Relaxed point defects in MgScAlO4 (R3m)

Each is one defect in a periodic cell, named by the atoms that it adds and removes. Nearby atoms may have rearranged, and its site needn't be the most stable one. Unless it was free, the lattice is the bulk crystal's, which may come from another functional.

O in place of one Al atom (Al8Mg9O37Sc9, charge +2, atomic moments summing to 2.6 μB), loosely relaxed in r2SCAN:
63
Lattice="-1.6203 4.6773 -8.2719 -3.2405 3.7418 8.2719 4.8608 8.4192 0" pbc="T T T"
O -1.62 4.718 -5.912
O 0.027 7.489 -5.879
Al 0.077 9.343 -5.892
Al 1.616 12.169 -5.873
Al -1.549 6.56 -5.835
O 1.632 10.284 -5.807
O -0.094 9.359 -4.061
O 0 3.7 -4.041
O 1.614 6.528 -4.036
O -1.686 6.565 -4.019
O 1.648 12.179 -4.039
Sc 1.619 10.282 -3.132
Sc 0.001 13.073 -3.083
Sc -1.617 4.661 -3.006
Sc -0.012 7.479 -3.038
Sc -1.546 10.303 -2.866
Sc -3.246 7.373 -2.743
O 0.005 5.607 -2.011
O 1.615 8.442 -2.038
O 0.038 11.212 -1.994
O 3.22 11.194 -1.993
O -1.613 8.414 -1.939
O 1.603 13.941 -1.921
Mg 0.091 5.683 -0.058
Mg 1.648 8.463 -0.069
Mg 1.607 2.795 -0.008
Mg -1.613 8.431 0.028
Mg 0.016 11.217 -0.019
Mg 3.222 11.2 -0.037
O -1.6 4.727 0.132
Mg 4.818 8.455 0.06
Mg 1.526 14.052 0.066
O 1.645 4.678 0.515
O -3.258 7.527 0.487
O 0.045 7.53 0.525
O -1.616 10.305 0.517
O -0.074 13.066 0.518
O -0.04 1.921 0.591
O 3.204 7.475 0.553
O 1.645 10.302 0.598
O -3.451 5.751 2.184
O 0.296 5.802 2.224
O -1.631 2.939 2.338
Al -3.251 7.526 2.39
Al 0.022 7.577 2.393
O -1.62 8.437 2.356
Al -1.616 10.297 2.383
Al 1.55 10.313 2.444
O -0.023 11.227 2.406
Al -0.028 13.097 2.376
O 1.622 8.479 2.476
O -1.65 4.323 2.845
O -1.61 4.45 4.221
O -0.031 7.392 4.219
O 0.079 13.092 4.223
O 1.689 10.347 4.269
Sc -1.625 8.392 5.233
Sc 0.001 11.221 5.249
Sc -3.302 5.623 5.35
O 0.009 9.332 6.231
O -1.629 6.485 6.286
O 1.61 12.173 6.349
Mg 0 9.371 8.19

O in place of one Al atom (Al8Mg9O37Sc9, charge -2, atomic moments summing to 0.9 μB), loosely relaxed in r2SCAN:
63
Lattice="-1.6203 4.6773 -8.2719 -3.2405 3.7418 8.2719 4.8608 8.4192 0" pbc="T T T"
O -1.609 4.661 -5.948
O 0.014 7.457 -5.901
Al 0.006 9.348 -5.879
O 1.631 10.285 -5.889
Al -1.602 6.502 -5.832
Al 1.632 12.166 -5.838
O -0.035 3.784 -3.957
O -1.5 6.434 -3.965
O 1.656 6.569 -4.028
O 0.033 9.316 -4.032
O 3.231 9.284 -4.034
O 1.673 12.171 -3.997
Sc -1.659 10.254 -3.114
Sc 0.025 7.469 -2.967
Sc 1.633 10.29 -3.003
Sc 0.001 13.088 -3.042
Sc -1.589 4.684 -2.586
O 1.507 14.124 -2.062
O -1.622 8.392 -2.039
O 0.012 11.228 -1.984
O 0.168 5.68 -1.904
O 1.628 8.434 -1.933
O 3.234 11.078 -1.946
O -1.594 4.686 -0.272
Mg -1.641 8.408 -0.091
Mg 1.611 14.062 -0.113
Mg -4.842 8.404 0.023
Mg 1.626 8.431 0.021
Mg -3.23 11.202 -0.012
Mg -0.004 11.218 -0.015
Mg -1.604 14.022 0.007
Mg -1.607 2.801 0.074
Mg 0.035 5.626 0.156
O 0.025 1.863 0.538
O 1.688 4.62 0.517
O 3.239 7.472 0.546
O -0.026 7.559 0.512
O -1.623 10.254 0.518
O 1.618 10.3 0.538
O 0.031 13.102 0.547
O -3.207 7.468 0.578
O -2.414 5.083 1.888
O 0.239 5.732 2.288
O -0.026 11.201 2.305
Al 0.013 7.471 2.388
O -1.617 8.436 2.423
O 1.627 8.408 2.385
Al -1.618 10.281 2.401
Al 1.624 10.271 2.397
Al -0.091 13.019 2.411
O -1.596 2.503 2.516
O -3.503 5.766 2.492
Al -3.236 7.603 2.467
O -0.011 7.496 4.239
O 1.482 10.28 4.227
O -1.655 4.721 4.343
Sc -1.613 2.804 4.951
Sc -3.208 5.573 5.306
Sc -1.608 8.427 5.282
Sc 0.009 11.217 5.37
O -1.606 6.561 6.306
O 0.022 9.332 6.329
O 1.626 12.128 6.321

O in place of one Al atom (Al8Mg9O37Sc9, charge -4, atomic moments summing to 0.9 μB), loosely relaxed in r2SCAN:
63
Lattice="-1.6203 4.6773 -8.2719 -3.2405 3.7418 8.2719 4.8608 8.4192 0" pbc="T T T"
Mg 1.638 10.302 -8.227
O -1.587 4.702 -5.959
O 0.007 7.474 -5.872
Al 0.043 9.378 -5.878
O 1.65 10.305 -5.909
Al -1.547 6.493 -5.78
Al 1.663 12.19 -5.838
O 1.658 6.574 -4.014
O 3.171 9.175 -4.046
O 0.028 9.353 -4.035
O 1.675 12.199 -3.999
O 0.002 3.992 -3.886
O -1.407 6.431 -3.885
Sc -3.216 7.467 -3.327
Sc -1.662 10.268 -3.059
Sc 0.067 7.505 -2.952
Sc 1.655 10.306 -3.042
Sc 0.028 13.121 -3.031
Sc -1.517 4.742 -2.511
O -1.6 8.411 -2.017
O 3.275 11.08 -2.025
O 0.024 11.242 -1.975
O 1.509 14.141 -2.02
O 1.639 8.475 -1.91
O 0.283 5.779 -1.837
O -1.523 4.736 -0.356
Mg 1.564 2.794 -0.079
Mg -1.662 8.382 -0.078
Mg -1.656 2.865 0.013
Mg -3.205 5.561 0.019
Mg -4.822 8.446 -0.007
Mg 1.637 8.428 0.042
Mg -0.064 11.189 0.013
Mg 0.068 5.654 0.166
O 1.695 4.611 0.514
O 3.268 7.5 0.525
O -0.024 7.584 0.512
O -1.732 10.229 0.472
O 1.615 10.275 0.47
O -0.012 13.101 0.475
O -0.034 1.921 0.571
O -3.218 7.438 0.571
O 1.843 12.287 1.739
O -0.149 11.14 2.226
O 0.247 5.758 2.251
Al 0.039 7.514 2.394
O -1.628 8.436 2.4
O 1.645 8.442 2.356
Al -1.661 10.27 2.408
Al 1.631 10.454 2.362
Al 0.152 13.025 2.365
Al -3.256 7.582 2.492
O -1.525 2.341 2.759
O -3.602 5.938 2.755
O 0.012 7.514 4.237
O 1.426 10.319 4.227
O -1.576 4.706 4.314
Sc -3.244 5.648 4.944
Sc -1.572 8.472 5.319
Sc 0.039 11.251 5.422
O -1.621 6.575 6.254
O 1.659 12.185 6.283
O 0.053 9.347 6.364

Mg in place of one O atom (Al9Mg10O35Sc9, charge +2), loosely relaxed in r2SCAN:
63
Lattice="-1.6203 4.6773 -8.2719 -3.2405 3.7418 8.2719 4.8608 8.4192 0" pbc="T T T"
O -1.702 4.631 -5.971
Al -1.686 6.516 -5.887
O -0.06 7.497 -5.895
Al -0.045 9.36 -5.886
O 1.605 10.254 -5.945
Al 1.562 12.13 -5.858
O -0.101 3.711 -4.032
O -1.7 6.477 -4.032
O 1.53 6.497 -4.038
O -0.043 9.382 -4.04
O 3.189 9.384 -3.99
O 1.559 12.127 -4.005
Sc -0.115 7.487 -3.167
Sc -1.672 4.649 -2.901
Sc -3.293 7.448 -2.887
Sc -1.668 10.264 -2.921
Sc 1.571 10.273 -2.946
Sc -0.039 13.063 -2.947
O -1.633 8.379 -1.969
O 0.024 5.628 -1.913
O 1.556 8.278 -1.898
O -0.046 11.201 -1.944
O 3.166 11.189 -1.922
O 1.55 13.988 -1.921
Mg 1.515 6.489 -0.967
Mg 1.563 2.82 0.004
Mg -1.638 8.364 0.004
Mg 4.784 8.377 0.021
Mg -0.055 11.196 -0.01
Mg 3.19 11.293 0.062
Mg 1.652 13.956 0.063
Mg -0.349 5.413 0.19
Mg 1.589 8.609 0.156
Mg -1.475 13.913 0.156
O -0.063 1.861 0.528
O 1.556 4.778 0.468
O -3.283 7.437 0.528
O 0.055 7.38 0.468
O 3.092 7.4 0.464
O -1.658 10.269 0.554
O 1.563 10.404 0.611
O 0.068 12.994 0.612
O -0.095 5.56 2.341
O 1.578 8.427 2.326
O -1.66 2.828 2.386
O -3.243 5.57 2.385
Al -3.303 7.446 2.385
Al -0.02 7.445 2.387
O -1.641 8.364 2.377
Al -1.67 10.263 2.397
Al 1.583 10.304 2.455
O -0.052 11.197 2.534
Al -0.009 13.061 2.455
Al -1.681 4.644 2.572
O 0 7.436 4.232
O -1.671 4.649 4.348
O 1.616 10.233 4.282
Sc -1.676 8.32 5.107
Sc -0.014 11.221 5.118
Sc -3.297 5.588 5.385
O -1.662 6.56 6.304
O 1.535 12.113 6.31
O -0.155 9.373 6.373

Mg in place of one O atom (Al9Mg10O35Sc9, charge +4), loosely relaxed in r2SCAN:
63
Lattice="-1.6203 4.6773 -8.2719 -3.2405 3.7418 8.2719 4.8608 8.4192 0" pbc="T T T"
Mg -0.015 7.476 -8.252
O -1.705 4.631 -5.965
Al -1.668 6.53 -5.891
O -0.055 7.485 -5.854
Al -0.06 9.339 -5.885
O 1.59 10.245 -5.934
Al 1.546 12.12 -5.866
O -0.087 3.637 -4.052
O -1.759 6.524 -4.052
O -0.098 9.422 -4.059
O 1.525 6.493 -3.994
O 3.264 9.46 -4.001
O 1.565 12.133 -4.017
Sc -0.137 7.522 -3.216
Sc -1.67 4.648 -3.014
Sc 1.571 10.287 -2.973
Sc -0.031 13.056 -2.977
Sc -3.278 7.44 -2.764
Sc -1.651 10.273 -2.835
O -0.018 11.217 -1.955
O -0.01 5.608 -1.869
O 1.563 8.334 -1.945
O -1.594 8.377 -1.938
O 3.167 11.283 -1.855
O 1.632 13.939 -1.855
Mg 1.597 6.546 -1.152
Mg -1.633 8.408 0.021
Mg 4.759 8.362 0.043
Mg 3.175 11 0.04
Mg -0.068 11.191 -0.039
Mg 1.391 14.088 0.041
Mg -0.184 5.502 0.144
Mg 1.531 8.571 0.167
Mg -1.543 13.88 0.16
O -0.015 1.843 0.521
O 1.546 4.723 0.493
O 0.013 7.394 0.484
O 3.066 7.385 0.451
O -3.275 7.486 0.519
O -1.635 10.282 0.594
O 1.508 10.371 0.627
O 0.007 12.966 0.626
O -1.65 2.947 2.21
O -3.134 5.52 2.207
O -0.222 5.487 2.213
O 1.562 8.421 2.337
Al -0.045 7.438 2.385
Al -3.281 7.454 2.382
O -1.645 8.371 2.409
Al -1.665 10.264 2.432
Al 1.578 10.307 2.459
Al -0.011 13.059 2.458
O -0.043 11.205 2.615
Al -1.689 4.639 2.782
O 0.004 7.369 4.214
O 1.723 10.262 4.271
O -1.688 4.639 4.48
Sc 0.039 11.249 5.023
Sc -1.658 8.288 5.072
Sc -3.298 5.603 5.504
O -1.646 6.591 6.335
O -0.108 9.355 6.33
O 1.504 12.095 6.346

Mg in place of one O atom (Al9Mg10O35Sc9, charge -2), loosely relaxed in r2SCAN:
63
Lattice="-1.6203 4.6773 -8.2719 -3.2405 3.7418 8.2719 4.8608 8.4192 0" pbc="T T T"
Al -1.585 6.448 -6.161
Al 1.542 12.285 -6.187
O -0.059 7.569 -5.964
Al -0.026 9.372 -5.894
O 1.365 10.473 -5.758
Mg -1.583 4.605 -4.655
O 1.47 6.429 -4.097
O -0.138 9.358 -4.043
O -1.682 6.363 -3.744
O 1.798 12.256 -3.706
O -0.164 3.764 -3.643
Sc -0.041 7.431 -3.084
Sc 1.599 10.299 -3.146
Sc 0.013 13.071 -3.141
Sc -3.239 7.416 -2.794
Sc -1.6 10.289 -2.837
O 1.662 8.402 -2.241
Sc -1.646 4.635 -2.148
O 0.174 5.723 -1.857
O -1.543 8.41 -1.929
O 0.002 11.235 -1.898
O 3.131 10.953 -1.831
O 1.369 14.029 -1.805
Mg 1.596 8.446 -0.32
O -1.588 4.658 -0.102
Mg -1.501 8.439 -0.004
Mg -3.193 11.259 0.031
Mg 0.088 5.632 0.067
Mg 3.204 11.157 0.102
Mg 1.602 14.026 0.113
O -3.216 7.551 0.209
Mg 0.022 11.282 0.156
O 0.04 1.86 0.293
O 3.138 7.466 0.283
O 1.72 4.706 0.494
O 0.116 7.5 0.492
O -1.603 10.301 0.521
O 1.597 10.194 0.554
O -0.068 13.184 0.713
Al -3.211 7.633 2.022
O -2.906 5.697 2.146
O -1.554 2.98 2.17
O -0.058 5.544 2.203
O -1.53 8.293 2.241
Al 0.007 7.411 2.381
Al -1.706 10.162 2.368
Al 1.729 10.151 2.398
Al 0.002 13.961 2.401
O 1.541 8.294 2.545
O 0.01 10.839 2.551
Al -1.567 4.681 2.658
O 0.09 13.246 4.057
O -0.08 7.334 4.234
O 1.847 10.299 4.206
O -1.611 4.658 4.392
Sc 0.007 11.203 4.818
Sc -1.667 8.392 5.28
Sc -3.286 5.614 5.435
O 0.023 9.373 6.097
O 1.489 12.091 6.181
O -1.595 6.55 6.369
Mg 0.022 9.351 8.038
Mg 1.55 12.139 8.103

Mg in place of one O atom (Al9Mg10O35Sc9, charge -4), loosely relaxed in r2SCAN:
63
Lattice="-1.6203 4.6773 -8.2719 -3.2405 3.7418 8.2719 4.8608 8.4192 0" pbc="T T T"
Al -1.46 6.483 -6.248
Al 1.721 12.031 -6.152
O -0.065 7.625 -6.117
Al -0.072 9.38 -5.89
O 1.433 10.292 -5.692
Mg -1.607 4.772 -4.629
O 1.422 6.488 -4.093
O -0.222 9.167 -4.085
O 3.341 9.529 -4.058
O -0.026 3.696 -4.049
O 1.906 12.335 -3.654
O -1.693 6.395 -3.615
Sc -0.011 12.924 -3.176
Sc 1.463 10.383 -3.148
Sc -3.267 7.464 -2.852
Sc -0.054 7.478 -2.911
Sc -1.487 10.377 -2.912
Sc -1.788 4.722 -2.091
O 1.659 8.409 -2.13
O 0.11 5.616 -1.864
O -1.617 8.428 -1.869
O 3.216 11.074 -1.812
O 1.304 14.131 -1.771
O 0.052 11.199 -1.674
Mg 1.652 8.455 -0.214
O -1.657 4.716 -0.02
Mg -3.166 11.318 -0.023
Mg -1.613 2.784 0.107
Mg 0.044 5.664 0.06
Mg -1.571 8.446 0.053
O 0.079 1.828 0.219
Mg 1.513 14.046 0.155
O 3.195 7.406 0.309
Mg 0.051 11.219 0.305
O -3.218 7.515 0.383
O 1.691 4.786 0.48
O 0.099 7.543 0.474
O -1.625 10.298 0.526
O -0.126 13.153 0.599
O 1.692 10.184 0.755
O -1.33 3.047 2.149
O -3.056 5.543 2.185
O -0.084 5.605 2.198
Al -3.265 7.527 2.234
O -1.545 8.363 2.225
Al 0.004 7.464 2.37
Al 2.404 9.841 2.436
Al -1.813 10.266 2.372
Al -0.093 13.276 2.435
O 1.663 8.093 2.527
O -0.358 11.43 2.524
Al -1.576 4.708 2.656
O 1.782 10.32 4.04
O -0.214 7.415 4.169
O -1.62 4.683 4.38
Sc -0.025 11.244 4.843
Sc -1.672 8.409 5.216
Sc -3.287 5.658 5.425
O -0.021 9.404 6.045
O 1.5 12.1 6.198
O -1.609 6.644 6.337
Mg 0.015 9.327 7.945
Mg 1.605 12.089 8.12

Mg in place of one O atom (Al9Mg10O35Sc9, charge +3, atomic moments summing to 0.4 μB), loosely relaxed in r2SCAN:
63
Lattice="-1.6203 4.6773 -8.2719 -3.2405 3.7418 8.2719 4.8608 8.4192 0" pbc="T T T"
O -1.698 4.634 -5.973
Al -1.679 6.53 -5.891
O -0.059 7.497 -5.894
Al -0.055 9.354 -5.891
O 1.6 10.245 -5.94
Al 1.554 12.125 -5.87
O -0.079 9.4 -4.052
O -0.091 3.665 -4.046
O -1.734 6.51 -4.046
O 1.521 6.493 -4.03
O 3.234 9.418 -3.996
O 1.559 12.127 -4.021
Sc -0.123 7.499 -3.183
Sc -1.676 4.647 -2.978
Sc 1.572 10.277 -2.968
Sc -0.037 13.063 -2.97
Sc -1.657 10.27 -2.854
Sc -3.292 7.44 -2.801
O 0.001 5.614 -1.905
O 1.556 8.294 -1.921
O -1.61 8.373 -1.943
O -0.028 11.211 -1.95
O 3.155 11.232 -1.901
O 1.581 13.956 -1.902
Mg 1.54 6.503 -1.034
Mg 1.582 2.819 0.022
Mg -1.63 8.382 0.022
Mg 4.773 8.37 0.041
Mg -0.054 11.197 -0.023
Mg 3.182 11.198 0.051
Mg 1.566 13.996 0.05
Mg -0.302 5.44 0.156
Mg 1.566 8.597 0.155
Mg -1.496 13.901 0.154
O -0.05 1.862 0.519
O 1.545 4.771 0.469
O -3.275 7.446 0.519
O 0.042 7.374 0.469
O 3.08 7.394 0.463
O -1.644 10.278 0.565
O 1.548 10.395 0.616
O 0.052 12.985 0.616
O -1.653 2.906 2.297
O -3.172 5.537 2.296
O -0.17 5.517 2.273
O 1.569 8.428 2.333
Al -3.287 7.444 2.38
Al -0.03 7.439 2.38
O -1.64 8.366 2.378
Al -1.668 10.265 2.406
Al 1.585 10.312 2.455
Al -0.001 13.06 2.455
O -0.048 11.201 2.569
Al -1.679 4.646 2.729
O -0.002 7.394 4.219
O 1.671 10.256 4.276
O -1.681 4.644 4.448
Sc -1.669 8.306 5.089
Sc 0.002 11.228 5.078
Sc -3.305 5.592 5.471
O -1.657 6.584 6.329
O -0.141 9.364 6.349
O 1.511 12.099 6.34

Mg in place of one O atom (Al9Mg10O35Sc9, charge -1, atomic moments summing to 0.4 μB), loosely relaxed in r2SCAN:
63
Lattice="-1.6203 4.6773 -8.2719 -3.2405 3.7418 8.2719 4.8608 8.4192 0" pbc="T T T"
Al -1.677 6.547 -6.13
Al 1.561 12.233 -6.095
O -0.072 7.525 -5.963
Al -0.028 9.351 -5.892
O 1.395 10.423 -5.747
Mg -1.544 4.656 -4.648
O 1.478 6.45 -4.095
O -0.135 9.347 -4.044
O -1.663 6.42 -3.81
O 1.786 12.261 -3.839
O -0.11 3.762 -3.741
Sc 1.603 10.302 -3.161
Sc 0.018 13.088 -3.157
Sc -0.027 7.45 -3.058
Sc -3.237 7.431 -2.812
Sc -1.595 10.295 -2.838
Sc -1.633 4.648 -2.156
O 1.67 8.419 -2.208
O 0.168 5.713 -1.866
O -1.556 8.413 -1.92
O 3.145 10.999 -1.876
O 0.029 11.248 -1.933
O 1.405 14.028 -1.843
Mg 1.601 8.433 -0.274
O -1.585 4.66 -0.118
Mg -1.54 8.433 0.007
Mg -3.206 11.254 0.026
Mg 0.085 5.639 0.072
Mg 3.191 11.161 0.062
Mg 0.011 11.27 0.112
Mg 1.589 14.003 0.078
O 0.021 1.864 0.323
O -3.233 7.525 0.271
O 3.154 7.47 0.366
O 1.711 4.699 0.509
O 0.085 7.513 0.513
O 1.595 10.205 0.548
O -1.612 10.295 0.526
O -0.073 13.163 0.684
O -2.908 5.617 2.134
Al -3.209 7.45 2.077
O -1.574 2.98 2.166
O -0.054 5.549 2.212
O -1.601 8.301 2.278
Al -0.005 7.435 2.382
Al -1.677 10.194 2.369
Al 1.678 10.186 2.388
Al -0.003 13.846 2.395
O 1.559 8.32 2.527
O 0.002 10.898 2.534
Al -1.545 4.671 2.665
O 0.103 13.225 4.078
O -0.065 7.354 4.226
O 1.835 10.316 4.193
O -1.6 4.662 4.393
Sc 0.012 11.212 4.865
Sc -1.645 8.402 5.271
Sc -3.27 5.614 5.422
O 0.034 9.383 6.111
O 1.507 12.104 6.21
O -1.597 6.562 6.362
Mg 0.012 9.36 8.057
Mg 1.555 12.14 8.143

Mg in place of one O atom (Al9Mg10O35Sc9, charge -3, atomic moments summing to 0.8 μB), loosely relaxed in r2SCAN:
63
Lattice="-1.6203 4.6773 -8.2719 -3.2405 3.7418 8.2719 4.8608 8.4192 0" pbc="T T T"
Al -1.461 6.491 -6.254
Al 1.721 12.031 -6.17
O -0.064 7.633 -6.081
Al -0.07 9.39 -5.886
O 1.441 10.295 -5.682
Mg -1.626 4.782 -4.637
O 1.418 6.491 -4.092
O -0.217 9.25 -4.051
O 3.34 9.529 -4.057
O -0.048 3.703 -4.018
O -1.69 6.393 -3.59
O 1.891 12.333 -3.647
Sc 1.522 10.372 -3.155
Sc 0.004 12.981 -3.179
Sc -0.051 7.465 -2.934
Sc -1.56 10.331 -2.852
Sc -3.275 7.454 -2.838
O 1.646 8.42 -2.151
Sc -1.762 4.72 -2.093
O 0.141 5.626 -1.865
O -1.622 8.437 -1.869
O 3.19 11.067 -1.816
O 0.014 11.203 -1.765
O 1.298 14.113 -1.776
Mg 1.649 8.45 -0.223
O -1.648 4.722 -0.039
Mg -3.166 11.324 -0.016
Mg -1.618 2.789 0.107
Mg 0.056 5.667 0.065
Mg -1.569 8.441 0.065
O 0.079 1.839 0.216
Mg 1.516 14.044 0.155
O 3.193 7.404 0.297
Mg 0.051 11.216 0.254
O -3.215 7.514 0.382
O 1.7 4.785 0.488
O 0.098 7.546 0.482
O -1.622 10.299 0.522
O -0.124 13.141 0.587
O 1.683 10.185 0.738
O -1.343 3.047 2.15
O -3.063 5.543 2.192
O -0.088 5.6 2.201
Al -3.274 7.527 2.234
O -1.539 8.357 2.271
Al 0.011 7.455 2.375
Al 2.396 9.848 2.424
Al -1.803 10.272 2.37
Al -0.088 13.266 2.424
O 1.666 8.094 2.536
O -0.349 11.425 2.534
Al -1.581 4.707 2.661
O 1.789 10.31 4.051
O -0.14 7.365 4.204
O -1.62 4.68 4.393
Sc -0.025 11.241 4.833
Sc -1.676 8.405 5.182
Sc -3.3 5.651 5.434
O -0.015 9.397 6.02
O 1.495 12.096 6.198
O -1.613 6.632 6.333
Mg 0.017 9.326 7.932
Mg 1.604 12.093 8.125

Mg in place of one Sc atom (Al9Mg10O36Sc8, charge -1), loosely relaxed in r2SCAN:
63
Lattice="-1.6203 4.6773 -8.2719 -3.2405 3.7418 8.2719 4.8608 8.4192 0" pbc="T T T"
Mg -1.619 4.676 -8.257
O -1.619 4.675 -5.942
Al -1.621 6.541 -5.859
O 0.008 7.482 -5.912
Al 0.002 9.352 -5.867
O 1.624 10.283 -5.907
Al 1.628 12.162 -5.859
O -0.004 3.741 -4.034
O -1.619 6.54 -4.036
O 1.631 6.555 -4.043
O 0.004 9.349 -4.029
O 3.242 9.342 -4.04
O 1.629 12.165 -4.035
Mg -1.619 4.677 -2.991
Sc -3.221 7.444 -2.991
Sc -0.012 7.441 -2.995
Sc -1.619 10.29 -3.012
Sc 1.649 10.323 -2.997
Sc 0.043 13.103 -2.994
O 0.021 5.62 -1.965
O -1.615 8.421 -1.968
O 1.622 8.418 -1.975
O 0.001 11.223 -1.972
O 3.243 11.206 -1.965
O 1.607 14.04 -1.964
Mg -1.617 2.809 -0.013
Mg 1.62 2.807 0.002
Mg -3.234 5.611 -0.01
Mg -0.001 5.609 -0.015
Mg -1.618 8.415 0.002
Mg 1.622 8.415 -0.006
Mg 0.004 11.224 -0.006
O 0.002 1.878 0.537
O -1.615 4.676 0.54
O 1.621 4.677 0.539
O -3.232 7.48 0.538
O 0.003 7.48 0.536
O 3.235 7.478 0.535
O -1.617 10.289 0.525
O 1.622 10.288 0.527
O 0.001 13.093 0.528
O -1.625 2.805 2.365
Al -1.621 4.674 2.403
O -3.242 5.606 2.362
O 0.001 5.611 2.376
Al -3.245 7.483 2.413
Al 0.002 7.484 2.402
O -1.616 8.422 2.362
O 1.62 8.422 2.36
Al -1.616 10.289 2.393
Al 1.621 10.29 2.392
O 0.001 11.224 2.351
Al 0.003 13.094 2.393
O -1.622 4.676 4.243
O 0.001 7.486 4.24
O 1.616 10.294 4.23
Sc -3.266 5.639 5.284
Sc -1.658 8.429 5.273
Sc 0.008 11.223 5.3
O -1.618 6.55 6.303
O 0.003 9.352 6.302
O 1.623 12.158 6.31
Mg 0 9.353 8.268

Sc in place of one O atom (Al9Mg9O35Sc10, charge +1), loosely relaxed in r2SCAN:
63
Lattice="-1.6203 4.6773 -8.2719 -3.2405 3.7418 8.2719 4.8608 8.4192 0" pbc="T T T"
O 0.061 7.635 -6.053
Al -1.52 6.679 -6.012
Al -0.005 9.431 -5.939
Al 1.707 12.215 -5.886
O 1.585 10.356 -5.746
O -1.686 6.852 -4.183
Sc -1.154 4.945 -4.124
O 1.434 6.439 -4.092
O -0.085 9.367 -4.066
O 1.833 12.283 -3.796
Sc 1.618 10.266 -3.173
Sc -0.021 13.106 -3.174
Sc -0.036 7.544 -3.001
Sc -3.274 7.505 -2.918
Sc -1.622 10.289 -2.948
O -0.217 5.485 -2.117
O 1.627 8.38 -2.118
O 0.056 11.258 -2.031
Sc -2.065 4.419 -1.881
O -1.613 8.415 -1.941
O 3.187 10.881 -1.806
O 1.296 14.156 -1.805
Mg 1.68 8.402 -0.16
Mg -0.009 5.606 -0.068
Mg -0.003 11.223 -0.066
Mg -1.529 8.434 0.02
Mg -3.183 11.293 0.021
O -1.702 4.63 0.188
Mg 3.213 11.059 0.168
Mg 1.463 14.09 0.168
O 1.657 4.789 0.444
O 0.119 7.457 0.444
O 0.069 1.843 0.473
O 3.29 7.513 0.518
O -3.226 7.556 0.475
O -1.59 10.307 0.488
O 1.527 10.196 0.577
O -0.126 13.06 0.577
O -1.635 2.879 2.188
O -3.185 5.564 2.188
O -0.071 5.571 2.231
O -1.454 8.397 2.217
Al 0.066 7.44 2.334
Al -3.069 7.505 2.26
Al -1.672 10.259 2.34
Al 1.614 10.259 2.395
Al -0.03 13.106 2.394
Al -1.635 4.668 2.468
O 1.657 8.355 2.531
O -0.037 11.204 2.513
O -3.007 7.272 4.087
O -0.033 7.403 4.209
O 1.709 10.328 4.195
O 0.077 13.154 4.194
O -1.635 4.668 4.269
Sc -0.028 11.208 5.042
Sc -1.588 8.358 5.278
Sc -3.238 5.569 5.355
O -0.029 9.378 6.156
O 1.549 12.117 6.238
O -1.619 6.553 6.332
Mg 0.016 9.414 8.115
Mg -3.22 3.751 8.171

Sc in place of one O atom (Al9Mg9O35Sc10, charge +3), loosely relaxed in r2SCAN:
63
Lattice="-1.6203 4.6773 -8.2719 -3.2405 3.7418 8.2719 4.8608 8.4192 0" pbc="T T T"
Al -1.597 6.541 -5.887
Al 1.602 12.143 -5.933
O -1.578 4.644 -5.834
Al 0.08 9.355 -5.832
O 1.653 10.307 -5.842
O 0.033 7.47 -5.699
O 1.536 12.178 -4.079
O -1.619 6.524 -4.003
O 3.284 9.349 -4.024
O -0.021 9.437 -4.025
Sc -1.598 4.54 -3.368
Sc 0.123 7.527 -3.34
Sc 1.644 10.287 -3.003
Sc -1.592 10.301 -2.931
Sc 0.022 13.075 -2.932
O 1.622 8.398 -2.06
O 3.268 11.259 -2.07
O 0.022 11.211 -1.953
O -1.622 8.336 -1.933
O 1.699 14.049 -1.902
Sc -1.551 6.511 -1.144
Mg -1.59 2.831 -0.104
Mg 1.615 8.393 -0.064
Mg -3.222 11.207 -0.042
Mg 0.029 11.212 -0.005
Mg -1.592 14.018 -0.014
Mg 0.248 5.47 0.225
Mg -1.617 8.634 0.19
Mg 1.437 13.924 0.19
O -0.113 7.387 0.335
O -1.591 4.781 0.419
O -3.161 7.444 0.447
O 0.031 1.871 0.549
O 3.286 7.475 0.492
O 1.67 10.302 0.494
O 1.785 4.558 0.624
O -1.616 10.42 0.602
O -0.093 13.012 0.593
O 1.572 8.37 2.222
O -3.232 5.59 2.288
O 0.056 5.611 2.28
O -1.566 8.413 2.276
Al 1.627 10.251 2.342
O -1.598 2.843 2.422
Al -1.589 4.71 2.368
Al -3.186 7.458 2.36
Al 0.014 7.46 2.422
Al -1.561 10.299 2.428
O 0.044 11.195 2.43
Al -0.014 13.06 2.435
O -1.566 4.759 4.197
O -3.118 7.456 4.193
O 1.64 10.185 4.199
O 0.023 7.46 4.252
O -1.552 10.183 4.252
Sc -1.692 2.864 4.958
Sc -3.217 5.607 5.281
Sc -1.54 8.37 5.306
Sc 0.027 11.209 5.268
O 1.683 12.136 6.213
O -1.592 6.53 6.307
O 0.032 9.333 6.309
Mg -3.207 3.733 8.179
